Relaxed structures from a DFT study of these cases:
- Pt in place of one Si atom in the top plane of the Si-terminated C54-TiSi2(111) surface; axes a < b < c
- Pt in place of one Si atom 0.6 Å below the Si-terminated C54-TiSi2(111) surface; axes a < b < c
- Pt in place of one Si atom 3.1 Å below the Si-terminated C54-TiSi2(111) surface; axes a < b < c
- Pt in place of one Si atom 4.4 Å below the Si-terminated C54-TiSi2(111) surface; axes a < b < c

They can include metastable forms, forms that only their symmetry keeps from distorting, and reference structures, such as a clean host or a free molecule. Many lattices were held, and may come from another functional. Learned potentials proposed many of the starting structures, and made any amorphous part.

A slab (1 Pt, 35 Si and 18 Ti atoms), relaxed in rev-vdW-DF2 with the first 15 atoms held:
54
Lattice="7.6399 0 0 -3.5942 8.9087 0 0 0 24.4" pbc="T T F"
Si 1.923 2.756 5.5
Si -1.822 5.725 5.5
Si 2.073 8.695 5.5
Si 4.988 2.775 6.434
Si 1.243 5.744 6.434
Si -2.502 8.714 6.434
Ti 3.425 0.784 6.756
Ti -0.319 3.754 6.756
Ti 3.576 6.724 6.756
Ti 6.49 0.804 7.689
Ti 2.746 3.773 7.689
Ti -0.999 6.743 7.689
Si 1.183 1.783 8.011
Si 5.079 4.752 8.011
Si 1.334 7.722 8.011
Si 4.26 1.83 8.924
Si 0.515 4.8 8.925
Si 4.409 7.772 8.928
Si -1.103 2.854 9.217
Si 2.791 5.827 9.214
Si -0.95 8.802 9.21
Si 1.95 2.853 10.146
Si -1.795 5.815 10.133
Si 2.102 8.798 10.143
Ti 0.391 0.87 10.513
Ti 4.283 3.828 10.507
Ti 0.539 6.809 10.501
Ti 3.437 0.91 11.427
Ti -0.303 3.872 11.419
Ti 3.586 6.845 11.42
Si 5.781 1.841 11.731
Si 2.043 4.806 11.716
Si -1.726 7.786 11.677
Si 1.248 1.91 12.724
Si 5.13 4.885 12.684
Si 1.404 7.873 12.695
Si -0.238 5.899 12.984
Si 3.682 8.871 13.025
Si 3.505 2.908 13.058
Si -1.052 2.973 13.745
Si 2.828 5.916 13.738
Si -0.87 8.78 13.685
Ti 1.267 3.957 14.343
Ti -2.488 6.871 14.342
Ti 5.05 0.997 14.366
Ti 4.41 4.056 15.127
Ti 0.671 6.961 15.114
Ti 0.514 1.065 15.172
Si -0.937 5.126 15.542
Si 2.963 8.084 15.508
Si 2.817 2.334 15.824
Pt 2.745 0.01 15.999
Si -1.115 2.781 16.102
Si 2.793 5.742 16.106

A slab (1 Pt, 35 Si and 18 Ti atoms), relaxed in rev-vdW-DF2 with the first 15 atoms held:
54
Lattice="7.6399 0 0 -3.5942 8.9087 0 0 0 24.4" pbc="T T F"
Si 1.923 2.756 5.5
Si -1.822 5.725 5.5
Si 2.073 8.695 5.5
Si 4.988 2.775 6.434
Si 1.243 5.744 6.434
Si -2.502 8.714 6.434
Ti 3.425 0.784 6.756
Ti -0.319 3.754 6.756
Ti 3.576 6.724 6.756
Ti 6.49 0.804 7.689
Ti 2.746 3.773 7.689
Ti -0.999 6.743 7.689
Si 1.183 1.783 8.011
Si 5.079 4.752 8.011
Si 1.334 7.722 8.011
Si 4.255 1.822 8.929
Si 0.509 4.797 8.929
Si 4.413 7.762 8.93
Si -1.109 2.858 9.211
Si 2.789 5.827 9.213
Si -0.951 8.795 9.212
Si 2.102 8.788 10.145
Si 1.941 2.858 10.153
Si -1.803 5.837 10.154
Ti 0.388 0.87 10.496
Ti 4.275 3.829 10.5
Ti 0.541 6.803 10.507
Ti 3.432 0.898 11.421
Ti -0.311 3.876 11.422
Ti 3.592 6.84 11.415
Si 5.777 1.835 11.713
Si 2.039 4.816 11.737
Si -1.698 7.821 11.73
Si 1.222 1.891 12.709
Si 5.115 4.84 12.699
Si 1.37 7.859 12.711
Si 3.492 2.901 12.988
Si -0.256 5.892 12.996
Si 3.653 8.874 12.979
Si -1.08 2.97 13.726
Si 2.782 5.938 13.8
Si -0.872 8.861 13.983
Ti -2.498 6.919 14.161
Ti 5.073 0.982 14.335
Ti 1.262 3.933 14.373
Ti 0.477 0.946 15.141
Ti 0.576 6.923 15.146
Ti 4.325 3.918 15.159
Si 2.8 1.946 15.414
Si 2.944 7.889 15.573
Si -1.008 5.046 15.666
Si 6.537 2.67 16.07
Si 2.447 5.495 16.245
Pt 4.695 6.282 16.516

A slab (1 Pt, 35 Si and 18 Ti atoms), relaxed in rev-vdW-DF2 with the first 15 atoms held:
54
Lattice="7.6399 0 0 -3.5942 8.9087 0 0 0 24.4" pbc="T T F"
Si 1.923 2.756 5.5
Si -1.822 5.725 5.5
Si 2.073 8.695 5.5
Si 4.988 2.775 6.434
Si 1.243 5.744 6.434
Si -2.502 8.714 6.434
Ti 3.425 0.784 6.756
Ti -0.319 3.754 6.756
Ti 3.576 6.724 6.756
Ti 6.49 0.804 7.689
Ti 2.746 3.773 7.689
Ti -0.999 6.743 7.689
Si 1.183 1.783 8.011
Si 5.079 4.752 8.011
Si 1.334 7.722 8.011
Si 4.259 1.827 8.927
Si 0.513 4.797 8.925
Si 4.403 7.768 8.926
Si -1.105 2.857 9.211
Si 2.79 5.831 9.219
Si -0.957 8.798 9.21
Si 1.942 2.86 10.14
Si -1.798 5.828 10.144
Si 2.095 8.801 10.144
Ti 0.387 0.86 10.507
Ti 4.281 3.839 10.495
Ti 0.537 6.804 10.497
Ti 3.432 0.909 11.412
Ti -0.31 3.869 11.415
Ti 3.587 6.854 11.436
Si 5.786 1.838 11.732
Si 2.043 4.811 11.737
Si -1.711 7.793 11.726
Si 1.234 1.903 12.695
Si 5.135 4.876 12.689
Si 1.362 7.852 12.68
Si 3.512 2.937 12.968
Si -0.219 5.885 12.986
Si 3.628 8.852 13.082
Si 2.706 0.001 13.757
Si -1.046 2.954 13.768
Si 2.835 5.922 13.786
Ti 5.035 0.971 14.328
Ti 1.302 3.913 14.343
Ti -2.441 6.89 14.321
Ti 4.37 3.986 15.124
Ti 0.648 6.946 15.132
Ti 0.503 1.128 15.187
Si 2.851 2.047 15.475
Si -0.941 5.051 15.481
Pt 3.084 7.974 15.57
Si 6.436 2.727 16.149
Si -1.058 8.608 16.107
Si 2.766 5.664 16.175

A slab (1 Pt, 35 Si and 18 Ti atoms), relaxed in rev-vdW-DF2 with the first 15 atoms held:
54
Lattice="7.6399 0 0 -3.5942 8.9087 0 0 0 24.4" pbc="T T F"
Si 1.923 2.756 5.5
Si -1.822 5.725 5.5
Si 2.073 8.695 5.5
Si 4.988 2.775 6.434
Si 1.243 5.744 6.434
Si -2.502 8.714 6.434
Ti 3.425 0.784 6.756
Ti -0.319 3.754 6.756
Ti 3.576 6.724 6.756
Ti 6.49 0.804 7.689
Ti 2.746 3.773 7.689
Ti -0.999 6.743 7.689
Si 1.183 1.783 8.011
Si 5.079 4.752 8.011
Si 1.334 7.722 8.011
Si 4.259 1.834 8.929
Si 0.512 4.79 8.928
Si 4.407 7.768 8.93
Si -1.1 2.853 9.217
Si 2.786 5.828 9.208
Si -0.953 8.801 9.216
Si 1.948 2.852 10.14
Si -1.797 5.823 10.139
Si 2.089 8.806 10.145
Ti 0.387 0.862 10.518
Ti 4.283 3.84 10.51
Ti 0.537 6.796 10.503
Ti 3.447 0.91 11.43
Ti -0.316 3.882 11.412
Ti 3.589 6.837 11.413
Si 2.032 4.811 11.717
Si -1.7 7.774 11.714
Si 5.796 1.865 11.756
Si 1.23 1.942 12.69
Si 5.123 4.892 12.709
Si 1.382 7.836 12.687
Si 3.517 2.949 12.998
Si -0.227 5.896 12.994
Si 3.662 8.87 12.967
Si 2.832 5.914 13.739
Si -0.933 8.896 13.734
Si -1.042 2.966 13.877
Ti 4.988 0.951 14.28
Ti 1.298 3.943 14.332
Ti -2.476 6.925 14.362
Ti 0.458 0.972 15.106
Ti 0.699 6.967 15.121
Ti 4.356 4.009 15.182
Si -0.91 4.97 15.432
Si 2.759 2.102 15.513
Si 3.049 6.154 16.069
Si -0.947 8.663 16.101
Si 6.201 2.361 16.221
Pt 2.666 8.569 16.231

A slab (1 Pt, 35 Si and 18 Ti atoms), relaxed in rev-vdW-DF2 with the first 15 atoms held:
54
Lattice="7.6399 0 0 -3.5942 8.9087 0 0 0 24.4" pbc="T T F"
Si 1.923 2.756 5.5
Si -1.822 5.725 5.5
Si 2.073 8.695 5.5
Si 4.988 2.775 6.434
Si 1.243 5.744 6.434
Si -2.502 8.714 6.434
Ti 3.425 0.784 6.756
Ti -0.319 3.754 6.756
Ti 3.576 6.724 6.756
Ti 6.49 0.804 7.689
Ti 2.746 3.773 7.689
Ti -0.999 6.743 7.689
Si 1.183 1.783 8.011
Si 5.079 4.752 8.011
Si 1.334 7.722 8.011
Si 4.26 1.83 8.932
Si 0.517 4.795 8.926
Si 4.402 7.756 8.928
Si -1.104 2.865 9.199
Si 2.79 5.825 9.224
Si -0.963 8.8 9.21
Si 2.101 8.78 10.144
Si 1.929 2.885 10.163
Si -1.804 5.828 10.152
Ti 0.387 0.857 10.491
Ti 4.276 3.849 10.498
Ti 0.533 6.796 10.5
Ti 3.44 0.901 11.41
Ti -0.307 3.886 11.414
Ti 3.587 6.829 11.445
Si 5.801 1.861 11.661
Si -1.719 7.787 11.723
Si 2.034 4.849 11.811
Si 1.196 1.884 12.697
Si 5.108 4.89 12.714
Si 1.382 7.782 12.703
Si 3.455 2.956 12.946
Si -0.239 5.884 12.989
Si 3.623 8.861 12.983
Si -1.08 2.965 13.787
Si -0.939 8.887 13.783
Ti 4.957 1.022 14.054
Si 2.827 5.861 14.137
Ti 1.232 3.883 14.3
Ti -2.439 6.919 14.372
Ti 4.351 3.879 15.123
Ti 0.423 0.932 15.174
Ti 0.558 6.915 15.161
Si 2.738 1.994 15.509
Si -0.973 4.949 15.488
Si 2.885 7.932 15.495
Si 6.399 2.587 16.188
Si -1.094 8.559 16.24
Pt 4.852 0.631 16.461

A slab (1 Pt, 35 Si and 18 Ti atoms), relaxed in rev-vdW-DF2 with the first 15 atoms held:
54
Lattice="7.6399 0 0 -3.5942 8.9087 0 0 0 24.4" pbc="T T F"
Si 1.923 2.756 5.5
Si -1.822 5.725 5.5
Si 2.073 8.695 5.5
Si 4.988 2.775 6.434
Si 1.243 5.744 6.434
Si -2.502 8.714 6.434
Ti 3.425 0.784 6.756
Ti -0.319 3.754 6.756
Ti 3.576 6.724 6.756
Ti 6.49 0.804 7.689
Ti 2.746 3.773 7.689
Ti -0.999 6.743 7.689
Si 1.183 1.783 8.011
Si 5.079 4.752 8.011
Si 1.334 7.722 8.011
Si 4.254 1.838 8.928
Si 0.501 4.792 8.924
Si 4.415 7.762 8.929
Si -1.106 2.848 9.233
Si 2.777 5.818 9.184
Si -0.942 8.793 9.228
Si 1.952 2.854 10.147
Si -1.799 5.842 10.148
Si 2.1 8.788 10.154
Ti 0.402 0.869 10.499
Ti 4.28 3.853 10.51
Ti 0.539 6.795 10.512
Ti 3.451 0.927 11.437
Ti -0.313 3.875 11.43
Ti 3.571 6.786 11.369
Si 2.019 4.801 11.722
Si 5.848 1.763 11.807
Si -1.76 7.824 11.777
Si 5.156 4.906 12.706
Si 1.383 7.876 12.69
Si 1.256 1.924 12.751
Si 3.538 2.956 13.014
Si -0.22 5.926 12.996
Pt 3.655 8.886 13.05
Si 2.894 5.91 13.737
Si 2.685 0.019 13.762
Si -1.002 2.965 13.804
Ti 5.003 1.006 14.425
Ti 1.321 3.96 14.388
Ti -2.407 6.896 14.43
Ti 4.417 4.03 15.155
Ti 0.658 6.957 15.16
Ti 0.549 1.133 15.275
Si 2.993 8.087 15.386
Si 2.844 2.167 15.549
Si -0.906 5.061 15.485
Si 2.815 5.782 16.102
Si -0.915 8.722 16.106
Si 6.477 2.744 16.167

A slab (1 Pt, 35 Si and 18 Ti atoms), relaxed in rev-vdW-DF2 with the first 15 atoms held:
54
Lattice="7.6399 0 0 -3.5942 8.9087 0 0 0 24.4" pbc="T T F"
Si 1.923 2.756 5.5
Si -1.822 5.725 5.5
Si 2.073 8.695 5.5
Si 4.988 2.775 6.434
Si 1.243 5.744 6.434
Si -2.502 8.714 6.434
Ti 3.425 0.784 6.756
Ti -0.319 3.754 6.756
Ti 3.576 6.724 6.756
Ti 6.49 0.804 7.689
Ti 2.746 3.773 7.689
Ti -0.999 6.743 7.689
Si 1.183 1.783 8.011
Si 5.079 4.752 8.011
Si 1.334 7.722 8.011
Si 4.256 1.832 8.937
Si 0.515 4.799 8.918
Si 4.394 7.754 8.933
Si -1.1 2.836 9.189
Si -0.959 8.802 9.216
Si 2.781 5.78 9.289
Si -1.79 5.857 10.139
Si 2.1 8.79 10.15
Si 1.926 2.901 10.153
Ti 0.399 0.852 10.512
Ti 4.314 3.848 10.518
Ti 0.572 6.787 10.527
Ti 3.442 0.932 11.423
Ti -0.39 3.867 11.374
Ti 3.633 6.872 11.445
Si 5.781 1.829 11.741
Si -1.663 7.792 11.761
Pt 2.019 4.633 12.024
Si 1.266 2.008 12.67
Si 1.441 7.89 12.73
Si 5.19 4.94 12.754
Si 3.583 2.959 13.034
Si -0.08 5.891 12.997
Si 3.716 8.905 13.01
Si 2.768 0.007 13.777
Si -0.997 2.957 13.761
Si 2.906 6.014 13.803
Ti 5.085 0.994 14.405
Ti -2.408 6.965 14.404
Ti 1.316 3.944 14.612
Ti 0.547 1.061 15.138
Ti 4.434 3.992 15.198
Ti 0.683 7.016 15.186
Si 2.866 2.097 15.521
Si -0.903 5.105 15.461
Si 3.009 8.075 15.537
Si -1.052 2.784 16.129
Si 2.841 5.738 16.144
Si -0.961 8.694 16.142
